Relaxed surfaces of Ni9Pd2B10 (C2/m)

Miller indices refer to the conventional cell with roughly a = 9.5 Å, b = 2.9 Å, c = 25.5 Å, beta = 81.6°. A slab's termination, or an adsorbate's site, needn't be the most stable one. Unless it was free, the lattice is the bulk crystal's, which may come from another functional.

A (001) slab (20 B, 18 Ni and 4 Pd atoms), relaxed in r2SCAN:
42
Lattice="2.9372 0 0 -1.4686 4.787 0 0 0 37.8352" pbc="T T F"
Pd 0 0.42 7.247
Pd 1.469 2.621 7.58
B 0 3.944 8.33
B 1.469 0.898 8.864
Ni 0 2.331 9.764
Ni 1.469 4.46 9.913
B 1.469 1.056 10.654
B 1.469 2.783 11.202
Ni 0 4.193 11.997
Ni 0 1.538 12.176
B 1.469 2.954 12.968
B 1.469 4.679 13.482
Ni 1.469 1.305 14.264
Ni 0 3.443 14.457
B 0 0.071 15.248
B 0 1.795 15.757
Ni 1.469 3.21 16.545
Ni 1.469 0.559 16.739
B 0 1.973 17.52
B 0 3.698 18.034
Ni 0 0.324 18.826
Ni 1.469 2.462 19.009
B 0 3.875 19.801
B 1.469 0.813 20.315
Ni 0 2.227 21.096
Ni 1.469 4.363 21.291
B 1.469 0.991 22.078
B 1.469 2.715 22.588
Ni 0 4.13 23.379
Ni 0 1.48 23.571
B 1.469 2.893 24.353
B 1.469 4.619 24.868
Ni 1.469 1.248 25.659
Ni 0 3.38 25.838
B 0 0.003 26.633
B 0 1.73 27.182
Ni 1.469 3.113 27.922
Ni 1.469 0.455 28.071
B 0 1.888 28.972
B 0 3.629 29.505
Pd 0 0.165 30.255
Pd 1.469 2.365 30.588

A (001) slab with H added as an adsorbate (60 B, 1 H, 54 Ni and 12 Pd atoms), relaxed in r2SCAN with the first 63 atoms held:
127
Lattice="-4.4058 4.787 0 -4.4058 -4.787 0 0 0 37.8352" pbc="T T F"
Pd -4.406 -4.367 5.997
Pd -5.874 0.42 5.997
Pd -2.937 0.42 5.997
Pd -5.874 -2.166 6.33
Pd -2.937 -2.166 6.33
Pd -4.406 2.621 6.33
B -7.343 -0.843 7.08
B -4.406 -0.843 7.08
B -1.469 -0.843 7.08
B -7.343 0.898 7.614
B -4.406 0.898 7.614
B -1.469 0.898 7.614
Ni -4.406 -2.456 8.514
Ni -5.874 2.331 8.514
Ni -2.937 2.331 8.514
Ni -5.874 -0.327 8.663
Ni -2.937 -0.327 8.663
Ni -4.406 4.46 8.663
B -7.343 1.056 9.404
B -4.406 1.056 9.404
B -1.469 1.056 9.404
B -5.874 -2.004 9.952
B -2.937 -2.004 9.952
B -4.406 2.783 9.952
Ni -7.343 -0.594 10.747
Ni -4.406 -0.594 10.747
Ni -1.469 -0.594 10.747
Ni -4.406 -3.249 10.926
Ni -5.874 1.538 10.926
Ni -2.937 1.538 10.926
B -5.874 -1.833 11.718
B -2.937 -1.833 11.718
B -4.406 2.954 11.718
B -5.874 -0.108 12.232
B -2.937 -0.108 12.232
B -4.406 4.679 12.232
Ni -7.343 1.305 13.014
Ni -4.406 1.305 13.014
Ni -1.469 1.305 13.014
Ni -7.343 -1.344 13.207
Ni -4.406 -1.344 13.207
Ni -1.469 -1.344 13.207
B -4.406 -4.716 13.998
B -5.874 0.071 13.998
B -2.937 0.071 13.998
B -4.406 -2.992 14.507
B -5.874 1.795 14.507
B -2.937 1.795 14.507
Ni -5.874 -1.577 15.295
Ni -2.937 -1.577 15.295
Ni -4.406 3.21 15.295
Ni -7.343 0.559 15.489
Ni -4.406 0.559 15.489
Ni -1.469 0.559 15.489
B -4.406 -2.814 16.27
B -5.874 1.973 16.27
B -2.937 1.973 16.27
B -7.343 -1.089 16.784
B -4.406 -1.089 16.784
B -1.469 -1.089 16.784
Ni -4.406 -4.463 17.576
Ni -5.874 0.324 17.576
Ni -2.937 0.324 17.576
Ni -5.875 -2.329 17.758
Ni -2.937 -2.329 17.758
Ni -4.406 2.458 17.758
B -4.405 -0.916 18.55
B -1.469 -0.916 18.55
B -7.343 -0.916 18.55
B -7.343 0.812 19.061
B -4.406 0.812 19.059
B -1.469 0.812 19.059
Ni -4.406 -2.563 19.84
Ni -5.875 2.224 19.84
Ni -2.937 2.225 19.843
Ni -5.874 -0.43 20.034
Ni -2.937 -0.429 20.034
Ni -4.407 4.357 20.034
B -7.343 0.986 20.825
B -4.406 0.986 20.824
B -1.468 0.986 20.824
B -5.873 -2.076 21.329
B -2.937 -2.076 21.331
B -4.407 2.711 21.329
Ni -7.343 -0.663 22.116
Ni -4.406 -0.662 22.119
Ni -1.469 -0.662 22.119
Ni -4.406 -3.313 22.315
Ni -5.874 1.474 22.315
Ni -2.937 1.474 22.314
B -5.873 -1.901 23.094
B -2.937 -1.897 23.095
B -4.407 2.886 23.094
B -5.872 -0.174 23.599
B -2.937 -0.175 23.611
B -4.408 4.613 23.599
Ni -7.343 1.246 24.396
Ni -4.405 1.242 24.4
Ni -1.469 1.242 24.4
Ni -7.343 -1.416 24.571
Ni -4.406 -1.414 24.586
Ni -1.468 -1.414 24.586
B -5.875 -0.003 25.36
B -2.937 -0.012 25.382
B -4.405 4.785 25.36
B -4.403 -3.057 25.915
B -5.877 1.73 25.915
B -2.937 1.707 25.918
Ni -5.895 -1.677 26.653
Ni -2.937 -1.682 26.686
Ni -4.386 3.11 26.653
Ni -7.343 0.451 26.778
Ni -4.435 0.459 26.821
Ni -1.44 0.459 26.821
B -4.415 -2.885 27.708
B -5.865 1.902 27.708
B -2.937 1.851 27.705
B -7.343 -1.186 28.193
B -4.425 -1.164 28.25
B -1.449 -1.164 28.25
Pd -4.374 -4.628 29.012
Pd -2.937 0.137 28.978
Pd -5.906 0.159 29.012
Pd -5.895 -2.437 29.314
Pd -4.385 2.35 29.314
Pd -2.937 -2.418 29.369
H -7.343 0.77 30.138

A (001) slab with H added as an adsorbate (60 B, 1 H, 54 Ni and 12 Pd atoms), relaxed in r2SCAN with the first 63 atoms held:
127
Lattice="-4.4058 4.787 0 -4.4058 -4.787 0 0 0 37.8352" pbc="T T F"
Pd -4.406 -4.367 5.997
Pd -5.874 0.42 5.997
Pd -2.937 0.42 5.997
Pd -5.874 -2.166 6.33
Pd -2.937 -2.166 6.33
Pd -4.406 2.621 6.33
B -7.343 -0.843 7.08
B -4.406 -0.843 7.08
B -1.469 -0.843 7.08
B -7.343 0.898 7.614
B -4.406 0.898 7.614
B -1.469 0.898 7.614
Ni -4.406 -2.456 8.514
Ni -5.874 2.331 8.514
Ni -2.937 2.331 8.514
Ni -5.874 -0.327 8.663
Ni -2.937 -0.327 8.663
Ni -4.406 4.46 8.663
B -7.343 1.056 9.404
B -4.406 1.056 9.404
B -1.469 1.056 9.404
B -5.874 -2.004 9.952
B -2.937 -2.004 9.952
B -4.406 2.783 9.952
Ni -7.343 -0.594 10.747
Ni -4.406 -0.594 10.747
Ni -1.469 -0.594 10.747
Ni -4.406 -3.249 10.926
Ni -5.874 1.538 10.926
Ni -2.937 1.538 10.926
B -5.874 -1.833 11.718
B -2.937 -1.833 11.718
B -4.406 2.954 11.718
B -5.874 -0.108 12.232
B -2.937 -0.108 12.232
B -4.406 4.679 12.232
Ni -7.343 1.305 13.014
Ni -4.406 1.305 13.014
Ni -1.469 1.305 13.014
Ni -7.343 -1.344 13.207
Ni -4.406 -1.344 13.207
Ni -1.469 -1.344 13.207
B -4.406 -4.716 13.998
B -5.874 0.071 13.998
B -2.937 0.071 13.998
B -4.406 -2.992 14.507
B -5.874 1.795 14.507
B -2.937 1.795 14.507
Ni -5.874 -1.577 15.295
Ni -2.937 -1.577 15.295
Ni -4.406 3.21 15.295
Ni -7.343 0.559 15.489
Ni -4.406 0.559 15.489
Ni -1.469 0.559 15.489
B -4.406 -2.814 16.27
B -5.874 1.973 16.27
B -2.937 1.973 16.27
B -7.343 -1.089 16.784
B -4.406 -1.089 16.784
B -1.469 -1.089 16.784
Ni -4.406 -4.463 17.576
Ni -5.874 0.324 17.576
Ni -2.937 0.324 17.576
Ni -5.875 -2.328 17.758
Ni -2.937 -2.328 17.758
Ni -4.406 2.458 17.759
B -7.344 -0.915 18.55
B -4.406 -0.915 18.549
B -1.468 -0.915 18.55
B -7.344 0.813 19.06
B -4.406 0.813 19.059
B -1.468 0.813 19.06
Ni -4.406 -2.561 19.841
Ni -5.874 2.226 19.843
Ni -2.937 2.226 19.843
Ni -5.875 -0.428 20.033
Ni -2.937 -0.428 20.033
Ni -4.406 4.358 20.037
B -7.343 0.988 20.824
B -4.406 0.987 20.823
B -1.468 0.988 20.824
B -5.872 -2.074 21.332
B -2.939 -2.074 21.332
B -4.406 2.713 21.329
Ni -7.342 -0.66 22.12
Ni -4.406 -0.659 22.116
Ni -1.47 -0.66 22.12
Ni -4.406 -3.313 22.314
Ni -5.874 1.477 22.312
Ni -2.938 1.477 22.312
B -5.872 -1.897 23.097
B -2.939 -1.897 23.097
B -4.406 2.89 23.094
B -5.872 -0.172 23.606
B -2.939 -0.172 23.606
B -4.406 4.615 23.6
Ni -7.343 1.248 24.395
Ni -4.406 1.249 24.393
Ni -1.468 1.248 24.395
Ni -7.343 -1.413 24.583
Ni -4.406 -1.414 24.592
Ni -1.468 -1.413 24.583
B -5.873 0.004 25.368
B -2.938 0.004 25.368
B -4.406 4.78 25.363
B -4.406 -3.062 25.89
B -5.873 1.727 25.922
B -2.939 1.727 25.922
Ni -5.878 -1.671 26.689
Ni -2.934 -1.671 26.689
Ni -4.406 3.108 26.676
Ni -7.354 0.454 26.797
Ni -4.406 0.456 26.801
Ni -1.457 0.454 26.797
B -4.406 -2.898 27.664
B -5.874 1.895 27.713
B -2.938 1.895 27.713
B -4.406 -1.109 28.195
B -7.349 -1.177 28.264
B -1.462 -1.177 28.264
Pd -4.406 -4.615 29.009
Pd -5.885 0.184 28.984
Pd -2.927 0.184 28.984
Pd -5.806 -2.407 29.339
Pd -3.006 -2.407 29.339
Pd -4.406 2.367 29.362
H -4.406 -3.029 30.353

A (001) slab with H added as an adsorbate (60 B, 1 H, 54 Ni and 12 Pd atoms), relaxed in r2SCAN with the first 63 atoms held:
127
Lattice="-4.4058 4.787 0 -4.4058 -4.787 0 0 0 37.8352" pbc="T T F"
Pd -4.406 -4.367 5.997
Pd -5.874 0.42 5.997
Pd -2.937 0.42 5.997
Pd -5.874 -2.166 6.33
Pd -2.937 -2.166 6.33
Pd -4.406 2.621 6.33
B -7.343 -0.843 7.08
B -4.406 -0.843 7.08
B -1.469 -0.843 7.08
B -7.343 0.898 7.614
B -4.406 0.898 7.614
B -1.469 0.898 7.614
Ni -4.406 -2.456 8.514
Ni -5.874 2.331 8.514
Ni -2.937 2.331 8.514
Ni -5.874 -0.327 8.663
Ni -2.937 -0.327 8.663
Ni -4.406 4.46 8.663
B -7.343 1.056 9.404
B -4.406 1.056 9.404
B -1.469 1.056 9.404
B -5.874 -2.004 9.952
B -2.937 -2.004 9.952
B -4.406 2.783 9.952
Ni -7.343 -0.594 10.747
Ni -4.406 -0.594 10.747
Ni -1.469 -0.594 10.747
Ni -4.406 -3.249 10.926
Ni -5.874 1.538 10.926
Ni -2.937 1.538 10.926
B -5.874 -1.833 11.718
B -2.937 -1.833 11.718
B -4.406 2.954 11.718
B -5.874 -0.108 12.232
B -2.937 -0.108 12.232
B -4.406 4.679 12.232
Ni -7.343 1.305 13.014
Ni -4.406 1.305 13.014
Ni -1.469 1.305 13.014
Ni -7.343 -1.344 13.207
Ni -4.406 -1.344 13.207
Ni -1.469 -1.344 13.207
B -4.406 -4.716 13.998
B -5.874 0.071 13.998
B -2.937 0.071 13.998
B -4.406 -2.992 14.507
B -5.874 1.795 14.507
B -2.937 1.795 14.507
Ni -5.874 -1.577 15.295
Ni -2.937 -1.577 15.295
Ni -4.406 3.21 15.295
Ni -7.343 0.559 15.489
Ni -4.406 0.559 15.489
Ni -1.469 0.559 15.489
B -4.406 -2.814 16.27
B -5.874 1.973 16.27
B -2.937 1.973 16.27
B -7.343 -1.089 16.784
B -4.406 -1.089 16.784
B -1.469 -1.089 16.784
Ni -4.406 -4.463 17.576
Ni -5.874 0.324 17.576
Ni -2.937 0.324 17.576
Ni -5.875 -2.329 17.758
Ni -2.937 -2.329 17.758
Ni -4.406 2.459 17.757
B -7.342 -0.916 18.549
B -4.406 -0.916 18.55
B -1.469 -0.916 18.549
B -7.343 0.812 19.059
B -4.406 0.812 19.059
B -1.469 0.812 19.059
Ni -4.406 -2.563 19.841
Ni -5.875 2.224 19.841
Ni -2.937 2.224 19.841
Ni -5.875 -0.429 20.037
Ni -2.937 -0.429 20.037
Ni -4.406 4.357 20.033
B -7.343 0.984 20.824
B -4.406 0.986 20.823
B -1.468 0.984 20.824
B -5.874 -2.077 21.329
B -2.937 -2.077 21.329
B -4.406 2.71 21.33
Ni -7.344 -0.664 22.117
Ni -4.406 -0.662 22.119
Ni -1.468 -0.664 22.117
Ni -4.406 -3.313 22.314
Ni -5.876 1.473 22.313
Ni -2.936 1.473 22.313
B -5.876 -1.9 23.094
B -2.936 -1.9 23.094
B -4.406 2.884 23.097
B -5.878 -0.174 23.606
B -2.934 -0.174 23.606
B -4.406 4.611 23.603
Ni -7.346 1.241 24.4
Ni -4.406 1.242 24.39
Ni -1.466 1.241 24.4
Ni -7.345 -1.416 24.589
Ni -4.406 -1.416 24.565
Ni -1.467 -1.416 24.589
B -5.883 -0.005 25.37
B -2.929 -0.005 25.37
B -4.406 4.779 25.364
B -4.406 -3.055 25.919
B -5.884 1.715 25.917
B -2.927 1.715 25.917
Ni -5.856 -1.679 26.654
Ni -2.956 -1.679 26.654
Ni -4.406 3.093 26.687
Ni -7.376 0.447 26.817
Ni -1.435 0.447 26.817
Ni -4.406 0.452 26.781
B -4.406 -2.915 27.739
B -5.875 1.887 27.691
B -2.937 1.887 27.691
B -4.406 -1.172 28.209
B -7.374 -1.188 28.258
B -1.438 -1.188 28.258
Pd -5.849 0.171 28.94
Pd -2.962 0.171 28.94
Pd -4.406 -4.657 29.064
Pd -5.884 -2.421 29.319
Pd -2.928 -2.421 29.319
Pd -4.406 2.385 29.503
H -4.406 3.853 30.477

A (001) slab with S added as an adsorbate (60 B, 54 Ni, 12 Pd and 1 S atoms), relaxed in r2SCAN with the first 63 atoms held:
127
Lattice="-4.4058 4.787 0 -4.4058 -4.787 0 0 0 37.8352" pbc="T T F"
Pd -4.406 -4.367 5.997
Pd -5.874 0.42 5.997
Pd -2.937 0.42 5.997
Pd -5.874 -2.166 6.33
Pd -2.937 -2.166 6.33
Pd -4.406 2.621 6.33
B -7.343 -0.843 7.08
B -4.406 -0.843 7.08
B -1.469 -0.843 7.08
B -7.343 0.898 7.614
B -4.406 0.898 7.614
B -1.469 0.898 7.614
Ni -4.406 -2.456 8.514
Ni -5.874 2.331 8.514
Ni -2.937 2.331 8.514
Ni -5.874 -0.327 8.663
Ni -2.937 -0.327 8.663
Ni -4.406 4.46 8.663
B -7.343 1.056 9.404
B -4.406 1.056 9.404
B -1.469 1.056 9.404
B -5.874 -2.004 9.952
B -2.937 -2.004 9.952
B -4.406 2.783 9.952
Ni -7.343 -0.594 10.747
Ni -4.406 -0.594 10.747
Ni -1.469 -0.594 10.747
Ni -4.406 -3.249 10.926
Ni -5.874 1.538 10.926
Ni -2.937 1.538 10.926
B -5.874 -1.833 11.718
B -2.937 -1.833 11.718
B -4.406 2.954 11.718
B -5.874 -0.108 12.232
B -2.937 -0.108 12.232
B -4.406 4.679 12.232
Ni -7.343 1.305 13.014
Ni -4.406 1.305 13.014
Ni -1.469 1.305 13.014
Ni -7.343 -1.344 13.207
Ni -4.406 -1.344 13.207
Ni -1.469 -1.344 13.207
B -4.406 -4.716 13.998
B -5.874 0.071 13.998
B -2.937 0.071 13.998
B -4.406 -2.992 14.507
B -5.874 1.795 14.507
B -2.937 1.795 14.507
Ni -5.874 -1.577 15.295
Ni -2.937 -1.577 15.295
Ni -4.406 3.21 15.295
Ni -7.343 0.559 15.489
Ni -4.406 0.559 15.489
Ni -1.469 0.559 15.489
B -4.406 -2.814 16.27
B -5.874 1.973 16.27
B -2.937 1.973 16.27
B -7.343 -1.089 16.784
B -4.406 -1.089 16.784
B -1.469 -1.089 16.784
Ni -4.406 -4.463 17.576
Ni -5.874 0.324 17.576
Ni -2.937 0.324 17.576
Ni -5.874 -2.329 17.756
Ni -2.937 -2.328 17.758
Ni -4.406 2.459 17.758
B -7.343 -0.915 18.549
B -4.406 -0.915 18.549
B -1.469 -0.915 18.549
B -7.344 0.813 19.059
B -4.405 0.813 19.059
B -1.469 0.813 19.06
Ni -4.406 -2.561 19.84
Ni -5.874 2.226 19.844
Ni -2.937 2.226 19.84
Ni -5.874 -0.427 20.034
Ni -2.937 -0.427 20.037
Ni -4.406 4.36 20.037
B -7.345 0.987 20.823
B -4.404 0.987 20.823
B -1.469 0.987 20.824
B -5.874 -2.073 21.326
B -2.938 -2.075 21.33
B -4.405 2.712 21.33
Ni -7.343 -0.659 22.119
Ni -4.406 -0.659 22.119
Ni -1.469 -0.663 22.118
Ni -4.408 -3.31 22.316
Ni -5.874 1.475 22.31
Ni -2.935 1.477 22.316
B -5.874 -1.895 23.091
B -2.939 -1.899 23.097
B -4.404 2.888 23.097
B -5.874 -0.168 23.609
B -2.938 -0.171 23.601
B -4.405 4.616 23.601
Ni -7.344 1.246 24.397
Ni -4.405 1.246 24.397
Ni -1.469 1.245 24.401
Ni -7.339 -1.409 24.574
Ni -4.409 -1.409 24.574
Ni -1.469 -1.411 24.587
B -4.403 -4.783 25.362
B -5.874 -0.003 25.379
B -2.94 0.004 25.362
B -4.416 -3.051 25.924
B -5.874 1.716 25.911
B -2.926 1.736 25.924
Ni -5.874 -1.68 26.67
Ni -2.962 -1.669 26.656
Ni -4.381 3.118 26.656
Ni -1.469 0.443 26.784
Ni -7.373 0.474 26.82
Ni -4.376 0.474 26.82
B -4.372 -2.877 27.729
B -5.874 1.928 27.668
B -2.971 1.91 27.729
B -1.469 -1.186 28.162
B -7.36 -1.154 28.26
B -4.389 -1.154 28.26
Pd -5.874 0.219 28.927
Pd -4.402 -4.592 28.995
Pd -2.941 0.195 28.995
Pd -5.874 -2.375 29.36
Pd -2.961 -2.354 29.462
Pd -4.382 2.433 29.462
S -1.469 -0.822 30.694

A (001) slab with S added as an adsorbate (60 B, 54 Ni, 12 Pd and 1 S atoms), relaxed in r2SCAN with the first 63 atoms held:
127
Lattice="-4.4058 4.787 0 -4.4058 -4.787 0 0 0 37.8352" pbc="T T F"
Pd -4.406 -4.367 5.997
Pd -5.874 0.42 5.997
Pd -2.937 0.42 5.997
Pd -5.874 -2.166 6.33
Pd -2.937 -2.166 6.33
Pd -4.406 2.621 6.33
B -7.343 -0.843 7.08
B -4.406 -0.843 7.08
B -1.469 -0.843 7.08
B -7.343 0.898 7.614
B -4.406 0.898 7.614
B -1.469 0.898 7.614
Ni -4.406 -2.456 8.514
Ni -5.874 2.331 8.514
Ni -2.937 2.331 8.514
Ni -5.874 -0.327 8.663
Ni -2.937 -0.327 8.663
Ni -4.406 4.46 8.663
B -7.343 1.056 9.404
B -4.406 1.056 9.404
B -1.469 1.056 9.404
B -5.874 -2.004 9.952
B -2.937 -2.004 9.952
B -4.406 2.783 9.952
Ni -7.343 -0.594 10.747
Ni -4.406 -0.594 10.747
Ni -1.469 -0.594 10.747
Ni -4.406 -3.249 10.926
Ni -5.874 1.538 10.926
Ni -2.937 1.538 10.926
B -5.874 -1.833 11.718
B -2.937 -1.833 11.718
B -4.406 2.954 11.718
B -5.874 -0.108 12.232
B -2.937 -0.108 12.232
B -4.406 4.679 12.232
Ni -7.343 1.305 13.014
Ni -4.406 1.305 13.014
Ni -1.469 1.305 13.014
Ni -7.343 -1.344 13.207
Ni -4.406 -1.344 13.207
Ni -1.469 -1.344 13.207
B -4.406 -4.716 13.998
B -5.874 0.071 13.998
B -2.937 0.071 13.998
B -4.406 -2.992 14.507
B -5.874 1.795 14.507
B -2.937 1.795 14.507
Ni -5.874 -1.577 15.295
Ni -2.937 -1.577 15.295
Ni -4.406 3.21 15.295
Ni -7.343 0.559 15.489
Ni -4.406 0.559 15.489
Ni -1.469 0.559 15.489
B -4.406 -2.814 16.27
B -5.874 1.973 16.27
B -2.937 1.973 16.27
B -7.343 -1.089 16.784
B -4.406 -1.089 16.784
B -1.469 -1.089 16.784
Ni -4.406 -4.463 17.576
Ni -5.874 0.324 17.576
Ni -2.937 0.324 17.576
Ni -5.874 -2.329 17.756
Ni -2.937 -2.33 17.757
Ni -4.406 2.458 17.757
B -7.343 -0.916 18.549
B -4.406 -0.916 18.549
B -1.469 -0.917 18.549
B -7.344 0.812 19.058
B -4.405 0.812 19.058
B -1.469 0.811 19.059
Ni -4.406 -2.563 19.839
Ni -5.874 2.224 19.843
Ni -2.937 2.224 19.839
Ni -5.874 -0.43 20.032
Ni -2.938 -0.43 20.035
Ni -4.405 4.357 20.035
B -7.343 0.985 20.823
B -4.406 0.985 20.823
B -1.469 0.984 20.824
B -5.874 -2.077 21.329
B -2.939 -2.077 21.328
B -4.404 2.71 21.328
Ni -7.342 -0.663 22.115
Ni -4.407 -0.663 22.115
Ni -1.469 -0.663 22.115
Ni -4.405 -3.315 22.314
Ni -5.874 1.472 22.311
Ni -2.938 1.472 22.314
B -5.874 -1.896 23.094
B -2.941 -1.903 23.093
B -4.402 2.884 23.093
B -5.874 -0.174 23.612
B -2.939 -0.177 23.597
B -4.404 4.61 23.597
Ni -7.345 1.245 24.403
Ni -4.404 1.245 24.403
Ni -1.469 1.245 24.393
Ni -7.344 -1.416 24.582
Ni -4.405 -1.416 24.582
Ni -1.469 -1.418 24.563
B -5.874 -0.005 25.376
B -2.929 0 25.354
B -0.008 0 25.354
B -4.411 -3.053 25.901
B -5.874 1.707 25.925
B -2.932 1.734 25.901
Ni -5.874 -1.675 26.698
Ni -2.914 -1.668 26.654
Ni -4.429 3.119 26.654
Ni -7.38 0.457 26.805
Ni -4.369 0.457 26.805
Ni -1.469 0.46 26.792
B -4.358 -2.868 27.685
B -5.874 1.876 27.708
B -2.985 1.919 27.685
B -1.469 -1.17 28.193
B -7.352 -1.144 28.222
B -4.397 -1.144 28.222
Pd -4.36 -4.585 28.996
Pd -5.874 0.177 28.971
Pd -2.983 0.202 28.996
Pd -5.874 -2.42 29.336
Pd -2.916 -2.371 29.345
Pd -4.427 2.416 29.345
S -1.469 0.541 30.82

A (001) slab with S added as an adsorbate (60 B, 54 Ni, 12 Pd and 1 S atoms), relaxed in r2SCAN with the first 63 atoms held:
127
Lattice="-4.4058 4.787 0 -4.4058 -4.787 0 0 0 37.8352" pbc="T T F"
Pd -4.406 -4.367 5.997
Pd -5.874 0.42 5.997
Pd -2.937 0.42 5.997
Pd -5.874 -2.166 6.33
Pd -2.937 -2.166 6.33
Pd -4.406 2.621 6.33
B -7.343 -0.843 7.08
B -4.406 -0.843 7.08
B -1.469 -0.843 7.08
B -7.343 0.898 7.614
B -4.406 0.898 7.614
B -1.469 0.898 7.614
Ni -4.406 -2.456 8.514
Ni -5.874 2.331 8.514
Ni -2.937 2.331 8.514
Ni -5.874 -0.327 8.663
Ni -2.937 -0.327 8.663
Ni -4.406 4.46 8.663
B -7.343 1.056 9.404
B -4.406 1.056 9.404
B -1.469 1.056 9.404
B -5.874 -2.004 9.952
B -2.937 -2.004 9.952
B -4.406 2.783 9.952
Ni -7.343 -0.594 10.747
Ni -4.406 -0.594 10.747
Ni -1.469 -0.594 10.747
Ni -4.406 -3.249 10.926
Ni -5.874 1.538 10.926
Ni -2.937 1.538 10.926
B -5.874 -1.833 11.718
B -2.937 -1.833 11.718
B -4.406 2.954 11.718
B -5.874 -0.108 12.232
B -2.937 -0.108 12.232
B -4.406 4.679 12.232
Ni -7.343 1.305 13.014
Ni -4.406 1.305 13.014
Ni -1.469 1.305 13.014
Ni -7.343 -1.344 13.207
Ni -4.406 -1.344 13.207
Ni -1.469 -1.344 13.207
B -4.406 -4.716 13.998
B -5.874 0.071 13.998
B -2.937 0.071 13.998
B -4.406 -2.992 14.507
B -5.874 1.795 14.507
B -2.937 1.795 14.507
Ni -5.874 -1.577 15.295
Ni -2.937 -1.577 15.295
Ni -4.406 3.21 15.295
Ni -7.343 0.559 15.489
Ni -4.406 0.559 15.489
Ni -1.469 0.559 15.489
B -4.406 -2.814 16.27
B -5.874 1.973 16.27
B -2.937 1.973 16.27
B -7.343 -1.089 16.784
B -4.406 -1.089 16.784
B -1.469 -1.089 16.784
Ni -4.406 -4.463 17.576
Ni -5.874 0.324 17.576
Ni -2.937 0.324 17.576
Ni -5.875 -2.329 17.758
Ni -2.937 -2.329 17.758
Ni -4.406 2.459 17.76
B -4.406 -0.915 18.55
B -7.343 -0.915 18.55
B -1.468 -0.915 18.55
B -7.344 0.814 19.06
B -4.406 0.814 19.06
B -1.468 0.814 19.06
Ni -4.406 -2.561 19.842
Ni -5.875 2.226 19.845
Ni -2.937 2.226 19.845
Ni -5.874 -0.426 20.035
Ni -2.937 -0.426 20.035
Ni -4.406 4.36 20.037
B -7.344 0.988 20.827
B -4.406 0.987 20.826
B -1.467 0.988 20.827
B -5.872 -2.072 21.333
B -2.939 -2.072 21.333
B -4.406 2.714 21.331
Ni -7.342 -0.66 22.119
Ni -4.406 -0.658 22.121
Ni -1.469 -0.66 22.119
Ni -4.406 -3.311 22.318
Ni -5.874 1.477 22.314
Ni -2.937 1.477 22.314
B -5.875 -1.894 23.099
B -2.937 -1.894 23.099
B -4.406 2.89 23.099
B -5.874 -0.171 23.612
B -2.938 -0.171 23.612
B -4.406 4.618 23.598
Ni -7.339 1.253 24.401
Ni -4.406 1.251 24.396
Ni -1.473 1.253 24.401
Ni -7.348 -1.411 24.59
Ni -4.406 -1.412 24.591
Ni -1.463 -1.411 24.59
B -4.406 -4.785 25.351
B -5.873 0.002 25.371
B -2.938 0.002 25.371
B -4.406 -3.05 25.896
B -5.872 1.728 25.926
B -2.94 1.728 25.926
Ni -5.892 -1.668 26.697
Ni -2.92 -1.668 26.697
Ni -4.406 3.129 26.689
Ni -7.37 0.46 26.791
Ni -4.406 0.46 26.801
Ni -1.442 0.46 26.791
B -4.406 -2.874 27.676
B -5.868 1.897 27.715
B -2.944 1.897 27.715
B -7.351 -1.173 28.24
B -1.461 -1.173 28.24
B -4.406 -1.128 28.177
Pd -4.406 -4.592 29.038
Pd -5.876 0.166 28.965
Pd -2.936 0.166 28.965
Pd -5.877 -2.406 29.393
Pd -2.935 -2.406 29.393
Pd -4.406 2.376 29.356
S -4.406 -3.263 31.024
